Computed properties of Y2CuAgSe4 (Cm)

Y2CuAgSe4 was modelled from YCuSe2 (C2/m; itself a constructed crystal) by replacing 50% of the Cu by Ag in an ordered pattern.

Structure relaxed by r2SCAN in our DFT code. Also run on that structure: G0W0@r2SCAN (VASP). Relaxed separately: PBEsol (our DFT code).

Computing times, on virtual CPUs of a shared AMD EPYC server
Method | k-points | One run
r2SCAN (our DFT code) | 7×4×7 | 2 min on 1 CPU
PBEsol (our DFT code) | 7×4×7 | 70 s on 1 CPU
r2SCAN+D3(BJ)-ATM (our DFT code) | 7×4×7 | 77 s on 1 CPU
DD-r2SCANH (our DFT code) | 4×3×4 | 88 s on 2 CPUs
HSE06 (VASP) | 4×3×4 | not given
G0W0@r2SCAN (VASP) | 4×2×4 | not given
evGW@r2SCAN (VASP) | 3×2×3 | not given
One run is the wall time to compute the 8-atom cell from scratch, at fixed geometry with those k-points, plus any analysis of its bands, orbitals and charges, which differs between methods. One run of DD-r2SCANH (our DFT code) leaves out the run for its permittivity.

The G0W0@r2SCAN gap is rough, as its basis and k-mesh aren't fully converged.

data_Y2CuAgSe4
_symmetry_space_group_name_H-M 'Cm'
_symmetry_Int_Tables_number 8
_cell_length_a 15.075
_cell_length_b 4.14
_cell_length_c 7.166
_cell_angle_alpha 90
_cell_angle_beta 117.72
_cell_angle_gamma 90
loop_
_atom_site_label
_atom_site_fract_x
_atom_site_fract_y
_atom_site_fract_z
Ag1 0.944 0 0.6085
Cu1 0.0609 0 0.3883
Se1 0.8706 0 0.1945
Se2 0.136 0 0.8043
Se3 0.6228 0 0.2964
Se4 0.3669 0 0.7084
Y1 0.7465 0 0.7422
Y2 0.2522 0 0.2574

Band gap (eV): r2SCAN gives 1.72, G0W0@r2SCAN gives 2.26, PBEsol gives 1.15
Formation energy (eV/atom): r2SCAN gives −1.411, PBEsol gives −1.208
Volume per atom (Å³): r2SCAN gives 24.74, PBEsol gives 23.50
Mean static permittivity: r2SCAN gives 14.6
Bulk modulus (GPa): PBEsol gives 51

In r2SCAN the gap is indirect; the valence edge is mainly Se p and Cu d; the conduction edge is mainly Y d. evGW@r2SCAN tends to overestimate gaps. The self-consistent evGW@r2SCAN in the program VASP gives a band gap of 2.53 eV.

At 0 K, r2SCAN finds no imaginary vibration at the zone centre. Its r2SCAN energy of mixing from YCuSe2 and YAgSe2 in the C2/m structure is +23 meV/atom.